Relaxed point defects in InLiMg2O4 (I4/mmm)

Each is one defect in a periodic cell, named by the atoms that it adds and removes. Nearby atoms may have rearranged, and its site needn't be the most stable one. Unless it was free, the lattice is the bulk crystal's, which may come from another functional.

One interstitial H atom (HIn10Li10Mg20O40, charge +1), loosely relaxed in r2SCAN+rVV10:
81
Lattice="-8.5555 4.2778 0 -4.2778 -8.5555 0 4.2778 0 8.6419" pbc="T T T"
O -8.567 -6.406 0.002
Li -6.531 -6.411 0.026
O -6.4 -4.325 0.003
In -4.289 -4.193 0.007
O -2.129 0.058 0.006
O -8.578 2.122 0.001
In -8.568 4.205 0.006
O -4.154 -6.411 0.125
H -3.333 -6.406 0.666
O -2.225 -6.412 2.122
O -8.57 -4.259 2.144
Mg -8.549 -2.133 2.147
O -8.572 -0.01 2.142
O -6.436 -6.406 2.194
Mg -10.712 -4.271 2.155
Mg -6.427 -4.27 2.165
O -4.294 -4.281 2.151
Mg -2.155 -4.277 2.153
O -6.417 -2.135 2.156
Mg -4.281 -2.125 2.167
O -2.149 -2.138 2.157
Mg -0.014 -2.143 2.169
Mg -6.422 0.01 2.155
O -4.284 0.01 2.154
Mg -2.154 0.005 2.171
O -0.02 0.015 2.151
Mg -4.299 2.148 2.171
O -6.435 2.152 2.158
Mg -4.379 -6.41 2.349
O -2.151 -8.534 4.315
In -2.147 -6.41 4.321
Li -8.572 -4.271 4.297
O -6.428 -4.27 4.325
O -2.145 -4.285 4.313
O -8.566 -2.134 4.284
In -6.414 -2.132 4.303
O -4.275 -2.137 4.315
In -2.134 -2.139 4.308
O -0.006 -2.138 4.321
Li -8.559 0.009 4.295
O -6.429 0.006 4.315
Li -4.289 0.005 4.317
O -2.144 0.007 4.327
In -6.433 2.153 4.312
O -4.303 2.158 4.327
O -4.296 -6.407 4.37
Li -4.285 -4.255 4.351
Li -0.014 -0.011 4.354
In -2.183 2.144 4.353
Mg -8.546 -2.132 6.379
Mg -4.242 -2.133 6.436
Mg -4.285 -6.411 6.484
O -2.106 -6.409 6.488
Mg -6.423 -4.275 6.473
O -4.277 -4.271 6.49
Mg -2.135 -4.284 6.479
O 0 -4.298 6.509
O -8.564 -4.241 6.512
O -6.418 -2.137 6.458
O -2.128 -2.145 6.466
Mg -0.003 -2.122 6.471
O 2.131 -2.129 6.473
Mg -6.42 0.008 6.464
O -4.283 0.003 6.482
Mg -2.14 0.003 6.485
O -0.002 0.013 6.491
Mg 2.132 0.019 6.482
Mg -4.298 2.141 6.481
O -2.158 2.149 6.492
Li -6.127 -2.144 8.394
In -4.269 -4.284 8.639
O -6.427 -4.216 8.626
O -4.241 -2.141 8.616
Li -2.154 -2.108 8.638
O 0.009 -2.105 8.638
Li 2.13 -2.125 8.639
O -6.426 -0.052 8.623
In -4.274 0.007 8.634
O -2.142 0.005 8.64
In -0.006 0.018 8.641
Li -2.136 2.123 8.634

One interstitial H atom (HIn10Li10Mg20O40, charge -1), loosely relaxed in r2SCAN+rVV10:
81
Lattice="-8.5555 4.2778 0 -4.2778 -8.5555 0 4.2778 0 8.6419" pbc="T T T"
In -4.279 -8.542 0.012
Li -6.388 -6.395 0.006
O -4.285 -6.402 0.004
O -10.688 -4.275 0
O -6.392 -4.309 0.005
O -2.144 -0.005 0.002
O -6.444 0.066 0.003
O -8.573 2.15 0.004
O -4.284 2.142 0.004
In -4.198 -4.218 0.072
H -3.12 -3.165 1.049
Mg -4.277 -2.173 2.15
Mg -8.559 -2.132 2.149
O -8.566 0.007 2.149
O -4.294 -0.019 2.15
O -6.468 -6.464 2.178
Mg -4.294 -6.426 2.175
O -2.128 -6.405 2.173
Mg -10.684 -4.263 2.165
O -8.562 -4.286 2.152
Mg -6.441 -4.316 2.161
Mg -2.15 -4.271 2.181
O -6.432 -2.142 2.163
Mg 0.023 -2.116 2.186
Mg -6.424 -0.004 2.154
Mg -2.137 0.017 2.189
O 0.043 0.038 2.161
O -6.417 2.145 2.179
Mg -4.289 2.123 2.167
O -4.45 -4.437 2.314
O -1.98 -1.977 2.301
In -6.415 -6.408 4.33
In -2.14 -6.407 4.325
O -10.677 -4.271 4.327
Li -8.559 -4.273 4.339
Li -4.292 -4.298 4.299
O -2.13 -4.272 4.319
Li -0.003 -4.278 4.332
In -6.418 -2.16 4.297
O -8.56 -2.129 4.318
O -4.282 -2.15 4.296
O -6.421 -0.008 4.315
Li -4.267 -0.008 4.329
In -6.409 2.141 4.337
O -4.286 2.137 4.325
O -4.274 -6.447 4.361
O -6.48 -4.292 4.352
In -2.132 -2.12 4.356
O 0.03 -2.136 4.37
O -2.138 0.031 4.36
Li 0.003 0.021 4.353
O -6.412 -2.19 6.426
Mg -6.407 -0.033 6.441
O -4.243 0.002 6.445
Mg -4.276 -6.411 6.478
O -2.132 -6.414 6.479
Mg 0.005 -6.398 6.506
O -8.568 -4.274 6.504
Mg -6.427 -4.281 6.479
O -4.275 -4.288 6.484
Mg -2.114 -4.279 6.512
O -0.001 -4.283 6.514
Mg -4.282 -2.148 6.47
O -2.177 -2.142 6.457
Mg -0.013 -2.132 6.473
Mg -2.14 0.017 6.483
O 0.002 0.041 6.468
Mg 2.137 0.01 6.488
O -6.408 2.14 6.488
Mg -4.28 2.136 6.488
O -2.147 2.158 6.489
O -6.311 -0.247 8.418
O -0.231 -2.037 8.464
In -4.261 -4.284 8.637
Li -6.402 -2.158 8.604
O -4.223 -2.168 8.639
Li -2.154 -2.144 8.611
Li 2.165 -2.112 8.613
In -4.274 -0.007 8.622
In -0.013 0.016 8.633
Li -2.151 2.146 8.637

One interstitial H atom (HIn10Li10Mg20O40, atomic moments summing to 0.8 μB), relaxed in r2SCAN+rVV10:
81
Lattice="-8.5555 4.2778 0 -4.2778 -8.5555 0 4.2778 0 8.6419" pbc="T T T"
In -4.274 -8.547 0.004
Li -6.408 -6.407 0
O -4.29 -6.417 0.005
O -10.694 -4.284 0.002
In -8.552 -4.285 0.001
O -6.414 -4.299 0.007
In -4.262 -4.263 0.016
O -8.539 -2.153 0.003
O -6.43 0.026 0.005
O -4.282 2.136 0.004
H -2.913 -2.929 1.052
O -8.566 0 2.15
O -6.433 -6.434 2.173
Mg -4.286 -6.424 2.164
O -2.138 -6.423 2.179
Mg -10.692 -4.278 2.166
O -8.559 -4.286 2.155
Mg -6.428 -4.298 2.16
O -4.323 -4.324 2.19
Mg -2.125 -4.325 2.2
Mg -8.556 -2.147 2.159
O -6.429 -2.142 2.176
Mg -4.325 -2.128 2.191
Mg -6.428 0 2.162
O -4.286 -0.01 2.151
Mg -2.139 0.017 2.174
O 0.011 0.009 2.154
Mg -8.539 2.147 2.174
O -6.421 2.137 2.176
Mg -4.285 2.132 2.165
O -2.062 -2.057 2.261
O -4.28 -6.427 4.329
In -2.142 -6.422 4.33
Li -8.556 -4.282 4.327
O -6.434 -4.288 4.325
Li -4.285 -4.287 4.308
O -2.14 -4.28 4.324
Li -0.004 -4.282 4.333
O -8.562 -2.138 4.324
In -6.428 -2.15 4.323
O -4.286 -2.146 4.316
O 0.007 -2.142 4.343
O -6.424 -0.005 4.323
Li -4.278 -0.003 4.335
O -2.143 0.008 4.338
Li -0.006 0.004 4.335
O 2.141 -0.005 4.329
In -6.418 2.134 4.33
O -4.284 2.133 4.326
In -2.141 2.136 4.325
In -2.143 -2.136 4.366
Mg -4.282 -6.417 6.482
O -2.141 -6.421 6.479
Mg -0.004 -6.414 6.495
O -8.562 -4.28 6.494
Mg -6.42 -4.283 6.481
O -4.28 -4.287 6.49
Mg -2.137 -4.287 6.5
O -0.006 -4.283 6.498
O -6.419 -2.164 6.463
Mg -4.286 -2.15 6.485
O -2.161 -2.144 6.484
Mg -0.016 -2.141 6.477
Mg -6.419 -0.023 6.466
O -4.273 -0.004 6.479
Mg -2.145 0.006 6.488
O -0.006 0.009 6.485
Mg 2.134 0.011 6.476
O -6.416 2.136 6.483
Mg -4.269 2.134 6.473
O -2.143 2.143 6.48
Li 2.237 -2.035 8.464
Li -6.414 -2.158 8.625
Li -2.159 -2.147 8.628
O -0.139 -2.111 8.563
O -6.391 -0.145 8.551
In -4.279 -0.007 8.638
In -0.008 0.007 8.64
O 2.134 -0.019 8.637
O -4.301 2.14 8.637
Li -2.143 2.138 8.639
